Relaxed structures: SrMgPd

The outermost plane of Pd on both faces of a (100) film of SrMgPd was replaced by Si, Ni or Au. The film has 12 atoms in its cell. They relaxed, at the in-plane lattice that an earlier step gave it.

A (100) film of SrMgPd, about 8 Å thick, relaxed in PBEsol:
12
Lattice="4.4614 0 0 0 8.6295 0 0 0 20.0897" pbc="T T F"
Pd 1.115 0.727 6.832
Mg 3.346 8.175 7.282
Sr 3.346 2.77 7.769
Sr 1.115 6.036 8.44
Mg 1.115 0.584 9.377
Pd 3.346 7.597 10.011
Pd 1.115 3.282 10.079
Mg 3.346 4.899 10.712
Sr 3.346 1.722 11.65
Sr 1.115 7.085 12.32
Mg 1.115 3.86 12.808
Pd 3.346 5.041 13.258

A (100) film of SrMgPd, about 8 Å thick, with Si for the outermost Pd, relaxed in PBEsol:
12
Lattice="4.4614 0 0 0 8.6295 0 0 0 19.4263" pbc="T T F"
Si 1.115 0.751 6.479
Mg 3.346 8.216 7.03
Sr 3.346 2.779 7.289
Sr 1.115 6.036 8.131
Mg 1.115 0.534 9.12
Pd 1.115 3.259 9.68
Pd 3.346 7.574 9.746
Mg 3.346 4.848 10.307
Sr 3.346 1.721 11.296
Sr 1.115 7.093 12.137
Mg 1.115 3.901 12.397
Si 3.346 5.065 12.947

A (100) film of SrMgPd, about 8 Å thick, with Ni for the outermost Pd, relaxed in PBEsol:
12
Lattice="4.4614 0 0 0 8.6295 0 0 0 19.4263" pbc="T T F"
Ni 1.115 0.648 6.651
Mg 3.346 8.217 7.004
Sr 3.346 2.745 7.434
Sr 1.115 6.077 8.076
Mg 1.115 0.59 9.095
Pd 1.115 3.298 9.708
Pd 3.346 7.613 9.718
Mg 3.346 4.905 10.331
Sr 3.346 1.762 11.35
Sr 1.115 7.06 11.992
Mg 1.115 3.902 12.422
Ni 3.346 4.962 12.775

A (100) film of SrMgPd, about 8 Å thick, with Au for the outermost Pd, relaxed in PBEsol:
12
Lattice="4.4614 0 0 0 8.6295 0 0 0 19.4263" pbc="T T F"
Au 1.115 0.772 6.369
Mg 3.346 8.12 6.931
Sr 3.346 2.804 7.43
Sr 1.115 5.974 8.163
Mg 1.115 0.593 9.025
Pd 3.346 7.625 9.623
Pd 1.115 3.31 9.803
Mg 3.346 4.908 10.401
Sr 3.346 1.659 11.263
Sr 1.115 7.119 11.996
Mg 1.115 3.805 12.495
Au 3.346 5.087 13.058
